Relaxed surfaces of O5Gd5As3Zn2 (P3m1)

Miller indices refer to the conventional cell with roughly a = 4.0 Å, c = 19.9 Å. A slab's termination, or an adsorbate's site, needn't be the most stable one. Unless it was free, the lattice is the bulk crystal's, which may come from another functional.

A (0001) slab (3 As, 5 Gd, 5 O and 2 Zn atoms, net moment 7.1 μB), relaxed in r2SCAN with the first 8 atoms held:
15
Lattice="3.9364 0 0 -1.9682 3.409 0 0 0 33.1113" pbc="T T F"
As 0 0 12.146
Gd 0 2.273 14.144
O 1.968 1.136 14.752
O 0 2.273 16.488
Gd 1.968 1.136 16.978
O 0 0 18.396
Gd 0 2.273 19.667
O 1.968 1.136 20.26
Zn 0 0 7.967
As 0 2.273 8.447
Gd 1.968 1.136 10.538
O 0 2.273 21.959
Gd 1.968 1.136 22.498
As 0 0 24.707
Zn 0 2.273 25.194

A (11-20) slab (18 As, 30 Gd, 30 O and 12 Zn atoms, net moment 42 μB), relaxed in r2SCAN:
90
Lattice="6.818 0 0 0 19.5011 0 0 0 25.2209" pbc="T T F"
As 6.741 6.268 7.195
As 2.325 9.627 7.212
As 0.023 13.378 7.293
Gd 4.647 11.708 7.505
Zn 0.08 8.71 7.582
Zn 2.138 7.152 7.661
Gd 4.441 3.866 7.835
O 4.425 1.676 7.913
Gd 2.318 15.529 7.865
O 2.391 17.849 7.95
O 2.331 3.421 7.972
O 4.442 16.074 7.953
Gd 2.178 1.179 8.241
Gd 4.59 18.23 8.179
O 0.054 0.043 8.405
Gd 1.106 11.648 9.265
Zn 5.802 6.939 9.36
Zn 3.296 8.972 9.387
As 5.621 9.76 9.417
As 3.435 13.211 9.448
As 3.467 6.303 9.493
O 5.684 3.679 9.64
Gd 5.67 15.163 9.619
Gd 1.176 4.277 9.658
O 1.139 15.822 9.667
Gd 5.759 1.38 9.84
O 5.659 17.502 9.917
Gd 1.062 18.069 9.86
O 3.386 0.029 9.977
O 1.147 2.04 9.965
Zn 2.346 7.157 11.545
Zn 6.721 8.971 11.547
As 2.232 9.741 11.537
As 0.04 13.113 11.533
As 0.009 6.439 11.559
Gd 4.523 11.597 11.592
O 4.483 15.685 11.646
O 4.588 2.111 11.691
O 2.357 3.828 11.664
Gd 4.578 4.348 11.65
Gd 2.264 15.091 11.671
O 2.239 17.397 11.7
Gd 4.42 17.981 11.748
O 0.006 0.012 11.761
Gd 2.414 1.458 11.767
O 3.415 0.012 13.46
Gd 5.823 1.458 13.454
O 1.179 2.111 13.53
O 5.648 17.397 13.521
Gd 1.011 17.981 13.473
O 5.766 3.828 13.557
Gd 1.169 4.348 13.571
Gd 1.114 11.597 13.629
Gd 5.673 15.091 13.55
O 1.074 15.685 13.575
As 3.418 6.439 13.662
Zn 5.755 7.157 13.675
Zn 3.312 8.971 13.674
As 5.641 9.741 13.684
As 3.449 13.113 13.688
O 6.795 0.029 15.244
O 4.556 2.04 15.255
O 2.25 17.502 15.304
Gd 2.35 1.38 15.381
Gd 4.471 18.069 15.361
O 2.275 3.679 15.581
Gd 4.585 4.277 15.563
Gd 2.261 15.163 15.602
O 4.548 15.822 15.554
As 0.058 6.303 15.728
Zn 6.705 8.972 15.834
As 2.212 9.76 15.804
As 0.026 13.211 15.773
Zn 2.393 6.939 15.861
Gd 4.515 11.648 15.955
O 3.463 0.043 16.816
Gd 5.587 1.179 16.98
Gd 1.181 18.23 17.042
O 5.74 3.421 17.249
O 1.016 1.676 17.308
O 1.033 16.074 17.268
O 5.8 17.849 17.271
Gd 1.032 3.866 17.386
Gd 5.727 15.529 17.356
Zn 5.547 7.152 17.56
Zn 3.489 8.71 17.638
Gd 1.238 11.708 17.716
As 3.432 13.378 17.928
As 3.332 6.268 18.026
As 5.734 9.627 18.009

A (01-13) slab (12 As, 20 Gd, 20 O and 8 Zn atoms, net moment 28 μB), relaxed in r2SCAN with the first 27 atoms held:
60
Lattice="3.9364 0 0 -1.9682 22.0201 0 0 0 26.7109" pbc="T T F"
O 0 2.148 11.182
As 1.968 9.137 11.366
Gd 0 11.39 11.467
Gd 1.968 18.691 11.488
As 1.968 13.356 11.719
Gd 0 15.654 11.798
O 0 20.474 11.836
Gd 1.968 3.137 11.946
As 0 5.54 11.969
Gd 0 0.108 12.252
O 1.968 16.719 12.522
Zn 1.968 6.787 12.598
O 1.968 1.16 12.983
O 1.968 19.313 13.728
Zn 1.968 9.41 13.789
O 1.968 3.731 14.201
As 0 10.721 14.385
Gd 1.968 12.974 14.486
Gd 0 20.274 14.507
As 0 14.939 14.739
Gd 1.968 17.237 14.817
O 0 0.037 14.855
Gd 0 4.72 14.965
As 1.968 7.123 14.988
Gd 1.968 1.691 15.271
O 0 18.302 15.541
Zn 0 8.37 15.617
As 0 7.602 8.038
O 1.968 16.175 7.97
Zn 1.968 6.221 8.087
O 1.968 0.548 8.406
Gd 1.968 9.755 8.486
As 0 11.767 8.526
As 1.968 3.887 8.578
Gd 0 17.135 8.604
Gd 0 1.495 8.93
Gd 1.968 14.143 8.884
O 1.968 19.065 9.113
Gd 0 20.625 9.474
O 0 15.113 9.59
Zn 0 4.79 9.652
O 1.968 21.641 10.105
Zn 0 7.774 10.548
O 0 17.691 10.761
O 0 2.755 15.967
O 0 20.867 16.623
Zn 0 11.321 16.782
O 0 5.3 17.132
Gd 1.968 21.759 17.295
Gd 0 14.732 17.579
O 1.968 1.472 17.651
As 1.968 12.386 17.715
Gd 0 18.829 17.791
Gd 1.968 6.228 17.87
As 1.968 16.585 17.962
Gd 0 3.231 18.131
As 0 8.623 18.183
Zn 1.968 9.983 18.253
O 1.968 19.886 18.324
O 1.968 4.264 18.775

A (01-12) slab (12 As, 20 Gd, 20 O and 8 Zn atoms, net moment 28.2 μB), relaxed in r2SCAN with the first 22 atoms held:
60
Lattice="3.9364 0 0 0 20.6587 0 0 0 28.4891" pbc="T T F"
As 1.968 11.802 12.111
As 0 8.155 12.183
O 1.968 3.674 12.545
Gd 0 14.016 12.541
O 0 20.398 12.717
Zn 1.968 9.297 12.987
As 1.968 15.924 13.078
Gd 0 18.185 13.491
Gd 1.968 0.577 13.628
O 1.968 6.039 14.126
O 0 2.29 14.233
O 1.968 19.134 14.363
Zn 1.968 11.717 14.548
Gd 1.968 3.865 14.886
Gd 0 6.906 15.027
As 0 12.927 15.329
As 1.968 9.28 15.401
O 0 4.799 15.763
Gd 1.968 15.141 15.759
O 1.968 0.864 15.935
Zn 0 10.422 16.205
As 0 17.049 16.296
O 1.968 3.712 7.838
Zn 1.968 9.368 8.435
O 0 0.438 8.521
Gd 0 4.552 8.469
As 1.968 7.024 8.548
As 0 10.742 8.608
Gd 1.968 1.598 8.744
Gd 1.968 12.754 9.33
O 0 2.767 9.563
As 0 14.711 9.702
Zn 0 7.626 9.806
O 1.968 19.034 9.796
Gd 1.968 17.012 10.391
Gd 0 19.975 10.381
O 0 5.063 10.941
O 1.968 1.225 11.149
Zn 0 10.538 11.115
O 0 17.785 11.303
Gd 0 2.737 11.681
Gd 1.968 5.75 11.762
Gd 0 1.73 16.646
Gd 1.968 19.299 16.68
O 1.968 3.351 17.26
O 0 7.176 17.298
O 0 20.327 17.589
Zn 0 13.152 17.776
Gd 0 4.969 17.917
Gd 1.968 7.958 18.146
O 1.968 5.796 18.839
As 0 10.285 18.806
O 0 2.602 18.927
As 1.968 14.072 18.891
Zn 1.968 11.614 19.081
Gd 0 16.372 19.051
Gd 1.968 2.837 19.685
As 1.968 18.179 19.76
Gd 0 20.333 19.786
O 1.968 0.802 20.216
